Relaxed structures from a DFT study of SiHOC(CH3)(CHC(CH3)(O)) adsorbed on Ni/Si-terminated NiSi(111)

They can include metastable forms and reference structures, such as a clean host or a free molecule. Learned potentials proposed many of the starting structures, and made any amorphous part.

A slab (C5H8Ni42O2Si49), relaxed in rev-vdW-DF2 with the first 51 atoms held:
106
Lattice="12.2077 0 0 -3.6401 9.4845 0 0 0 25" pbc="T T F"
Si 10.925 0.632 6
Si 5.643 3.794 6
Si 0.36 6.955 6
Ni 10.224 2.833 6.214
Ni 4.942 5.995 6.214
Ni -0.341 9.156 6.214
Si 5.426 0.475 6.349
Si 0.144 3.637 6.349
Si 7.069 6.798 6.349
Si 1.746 1.488 6.425
Si 8.671 4.65 6.425
Si 3.389 7.811 6.425
Ni 3.874 2.291 6.56
Ni -1.409 5.453 6.56
Ni 5.516 8.614 6.56
Si 8.455 1.331 6.774
Si 3.172 4.492 6.774
Si -2.11 7.654 6.774
Ni 6.365 2.25 7.511
Ni 1.083 5.412 7.511
Ni 8.008 8.573 7.511
Ni -0.119 1.743 7.78
Ni 6.806 4.905 7.78
Ni 1.523 8.066 7.78
Si 9.998 2.662 8.517
Si 4.716 5.824 8.517
Si -0.567 8.985 8.517
Ni 2.372 1.702 8.731
Ni 9.297 4.863 8.731
Ni 4.015 8.025 8.731
Si 6.102 0.357 8.942
Si 4.499 2.505 8.866
Si 0.82 3.518 8.942
Si -0.783 5.667 8.866
Si 7.745 6.68 8.942
Si 6.142 8.828 8.866
Ni 8.229 1.16 9.077
Ni 2.947 4.321 9.077
Ni -2.336 7.483 9.077
Si 0.603 0.2 9.291
Si 7.528 3.361 9.291
Si 2.246 6.522 9.291
Ni 10.721 1.119 10.028
Ni 5.438 4.28 10.028
Ni 0.156 7.441 10.028
Ni 4.236 0.612 10.296
Ni -1.046 3.773 10.296
Ni 5.879 6.934 10.296
Si 2.147 1.531 11.033
Si 9.072 4.692 11.033
Si 3.789 7.854 11.033
Ni 6.719 0.558 11.288
Ni 1.408 3.739 11.293
Ni 8.359 6.901 11.266
Si 8.877 1.302 11.433
Si 5.18 2.381 11.409
Si 3.559 4.471 11.421
Si -0.099 5.552 11.436
Si -1.718 7.66 11.401
Si 6.842 8.692 11.521
Ni 0.397 0.027 11.646
Ni 7.339 3.142 11.566
Ni 2.06 6.324 11.559
Si 6.656 5.377 11.728
Si -0.31 2.219 11.785
Si 1.316 8.54 11.753
Ni 9.789 3.106 12.521
Ni 4.503 6.221 12.531
Ni -0.821 9.422 12.518
Ni 3.294 2.585 12.775
Ni -1.979 5.761 12.816
Ni 4.945 8.874 12.88
Ni 5.797 2.388 13.607
Ni 0.564 5.736 13.612
Si 6.53 0.163 13.668
Si 8.207 6.578 13.68
Ni 7.394 8.777 13.813
Si 7.91 3.038 13.945
Ni 6.565 4.889 13.861
Si 2.689 6.718 13.942
Ni 1.042 8.225 13.912
Ni -0.471 1.849 13.966
Si 1.475 3.504 13.986
Si -0.928 4.064 14.018
Si 4.385 4.199 13.987
Si -1.09 7.511 13.997
Si 9.561 1.175 14.052
Si 1.022 0.12 14.156
Si 4.126 0.938 14.201
Si 5.754 7.126 14.237
C 3.526 4.694 15.674
C 3.562 6.264 15.662
O 4.972 6.681 15.665
C 2.184 3.884 15.829
Si 2.524 1.067 15.894
H 0.717 5.427 16.334
O 2.512 2.625 16.474
H 4.197 4.359 16.489
C 1.12 4.488 16.736
H 0.282 3.777 16.824
H 3.249 8.065 16.781
H 1.876 6.946 16.892
C 2.969 7.003 16.855
H 2.562 0.258 17.155
H 1.529 4.66 17.744
H 3.385 6.603 17.794

A slab (C5H8Ni42O2Si49), relaxed in rev-vdW-DF2 with the first 51 atoms held:
106
Lattice="12.2077 0 0 -3.6401 9.4845 0 0 0 25" pbc="T T F"
Si 10.925 0.632 6
Si 5.643 3.794 6
Si 0.36 6.955 6
Ni 10.224 2.833 6.214
Ni 4.942 5.995 6.214
Ni -0.341 9.156 6.214
Si 5.426 0.475 6.349
Si 0.144 3.637 6.349
Si 7.069 6.798 6.349
Si 1.746 1.488 6.425
Si 8.671 4.65 6.425
Si 3.389 7.811 6.425
Ni 3.874 2.291 6.56
Ni -1.409 5.453 6.56
Ni 5.516 8.614 6.56
Si 8.455 1.331 6.774
Si 3.172 4.492 6.774
Si -2.11 7.654 6.774
Ni 6.365 2.25 7.511
Ni 1.083 5.412 7.511
Ni 8.008 8.573 7.511
Ni -0.119 1.743 7.78
Ni 6.806 4.905 7.78
Ni 1.523 8.066 7.78
Si 9.998 2.662 8.517
Si 4.716 5.824 8.517
Si -0.567 8.985 8.517
Ni 2.372 1.702 8.731
Ni 9.297 4.863 8.731
Ni 4.015 8.025 8.731
Si 6.102 0.357 8.942
Si 4.499 2.505 8.866
Si 0.82 3.518 8.942
Si -0.783 5.667 8.866
Si 7.745 6.68 8.942
Si 6.142 8.828 8.866
Ni 8.229 1.16 9.077
Ni 2.947 4.321 9.077
Ni -2.336 7.483 9.077
Si 0.603 0.2 9.291
Si 7.528 3.361 9.291
Si 2.246 6.522 9.291
Ni 10.721 1.119 10.028
Ni 5.438 4.28 10.028
Ni 0.156 7.441 10.028
Ni 4.236 0.612 10.296
Ni -1.046 3.773 10.296
Ni 5.879 6.934 10.296
Si 2.147 1.531 11.033
Si 9.072 4.692 11.033
Si 3.789 7.854 11.033
Ni 1.43 3.722 11.233
Ni 8.365 6.896 11.248
Ni 6.695 0.574 11.302
Si 8.858 1.334 11.424
Si 5.155 2.391 11.405
Si 3.551 4.5 11.392
Si -1.695 7.671 11.435
Si -0.104 5.528 11.499
Si 6.805 8.696 11.489
Ni 0.375 0.006 11.581
Ni 7.319 3.166 11.557
Ni 2.035 6.341 11.582
Si 6.638 5.39 11.749
Si -0.303 2.229 11.796
Si 1.294 8.548 11.784
Ni 9.796 3.134 12.525
Ni 4.471 6.224 12.552
Ni -0.832 9.474 12.605
Ni 3.299 2.64 12.815
Ni -1.982 5.766 12.866
Ni 4.899 8.911 12.852
Ni 5.788 2.449 13.571
Si 6.493 0.216 13.673
Si 1.336 3.457 13.696
Ni 0.496 5.698 13.731
Si 8.183 6.617 13.655
Ni 7.321 8.819 13.729
Si 0.881 0.029 13.927
Si 7.897 3.152 13.906
Ni 6.485 4.979 13.9
Si 2.591 6.601 13.936
Si 9.512 1.221 14.016
Ni -0.5 1.863 13.98
Ni 1.031 8.26 13.961
Si 4.317 4.226 14.135
Si -1.113 7.541 14.054
Si -1.034 4.069 14.218
Si 4.101 1.04 14.271
Si 5.752 7.207 14.273
Si 3.979 6.939 15.85
O 3.644 1.217 15.884
C 4.058 4.219 16.16
H 5.598 2.674 16.447
H 1.124 0.626 16.53
C 2.743 2.047 16.502
H 6.2 4.349 16.534
C 2.879 3.394 16.555
O 3.873 5.537 16.726
C 5.356 3.688 16.788
H 3.674 8.015 16.846
H 2.085 3.948 17.062
C 1.661 1.305 17.214
H 0.935 1.991 17.668
H 5.225 3.679 17.882
H 2.108 0.678 18.004

A slab (C5H8Ni42O2Si49), relaxed in rev-vdW-DF2 with the first 51 atoms held:
106
Lattice="12.2077 0 0 -3.6401 9.4845 0 0 0 25" pbc="T T F"
Si 10.925 0.632 6
Si 5.643 3.794 6
Si 0.36 6.955 6
Ni 10.224 2.833 6.214
Ni 4.942 5.995 6.214
Ni -0.341 9.156 6.214
Si 5.426 0.475 6.349
Si 0.144 3.637 6.349
Si 7.069 6.798 6.349
Si 1.746 1.488 6.425
Si 8.671 4.65 6.425
Si 3.389 7.811 6.425
Ni 3.874 2.291 6.56
Ni -1.409 5.453 6.56
Ni 5.516 8.614 6.56
Si 8.455 1.331 6.774
Si 3.172 4.492 6.774
Si -2.11 7.654 6.774
Ni 6.365 2.25 7.511
Ni 1.083 5.412 7.511
Ni 8.008 8.573 7.511
Ni -0.119 1.743 7.78
Ni 6.806 4.905 7.78
Ni 1.523 8.066 7.78
Si 9.998 2.662 8.517
Si 4.716 5.824 8.517
Si -0.567 8.985 8.517
Ni 2.372 1.702 8.731
Ni 9.297 4.863 8.731
Ni 4.015 8.025 8.731
Si 6.102 0.357 8.942
Si 4.499 2.505 8.866
Si 0.82 3.518 8.942
Si -0.783 5.667 8.866
Si 7.745 6.68 8.942
Si 6.142 8.828 8.866
Ni 8.229 1.16 9.077
Ni 2.947 4.321 9.077
Ni -2.336 7.483 9.077
Si 0.603 0.2 9.291
Si 7.528 3.361 9.291
Si 2.246 6.522 9.291
Ni 10.721 1.119 10.028
Ni 5.438 4.28 10.028
Ni 0.156 7.441 10.028
Ni 4.236 0.612 10.296
Ni -1.046 3.773 10.296
Ni 5.879 6.934 10.296
Si 2.147 1.531 11.033
Si 9.072 4.692 11.033
Si 3.789 7.854 11.033
Ni 1.437 3.722 11.204
Ni 8.366 6.898 11.246
Ni 6.704 0.569 11.275
Si 8.861 1.345 11.422
Si 5.16 2.391 11.415
Si 3.557 4.505 11.4
Si -1.694 7.684 11.436
Si -0.1 5.528 11.503
Si 6.813 8.7 11.488
Ni 0.383 0.013 11.592
Ni 7.318 3.17 11.564
Ni 2.038 6.345 11.589
Si -0.313 2.231 11.793
Si 6.633 5.394 11.76
Si 1.294 8.55 11.771
Ni 9.786 3.146 12.543
Ni 2.799 0 12.639
Ni 4.455 6.238 12.565
Ni 3.292 2.644 12.818
Ni 4.903 8.922 12.842
Ni -1.989 5.774 12.86
Si 6.502 0.231 13.639
Ni 5.785 2.474 13.588
Si 1.289 3.477 13.587
Si 8.167 6.599 13.645
Ni 0.503 5.722 13.733
Ni 7.336 8.835 13.72
Si 7.885 3.198 13.923
Ni 6.434 4.987 13.911
Ni 1.042 8.251 13.937
Si 0.887 0.081 13.97
Si 9.498 1.229 14.012
Ni -0.517 1.889 13.983
Si 2.621 6.636 13.998
Si -1.114 7.544 14.045
Si 4.135 1.032 14.244
Si -1.046 4.101 14.235
Si 4.275 4.2 14.194
Si 5.773 7.227 14.254
O 3.828 1.192 15.9
Si 4.103 6.897 15.896
H 2.098 2.893 16.218
C 3.847 4.198 16.18
H 1.717 4.646 16.216
H 6.289 0.352 16.641
C 2.414 3.879 16.586
C 4.775 1.86 16.667
C 4.817 3.205 16.746
O 4.174 5.483 16.762
H 3.873 7.948 16.939
H 5.627 3.646 17.333
C 5.714 0.945 17.374
H 2.363 3.866 17.687
H 5.15 0.224 17.988
H 6.417 1.495 18.012
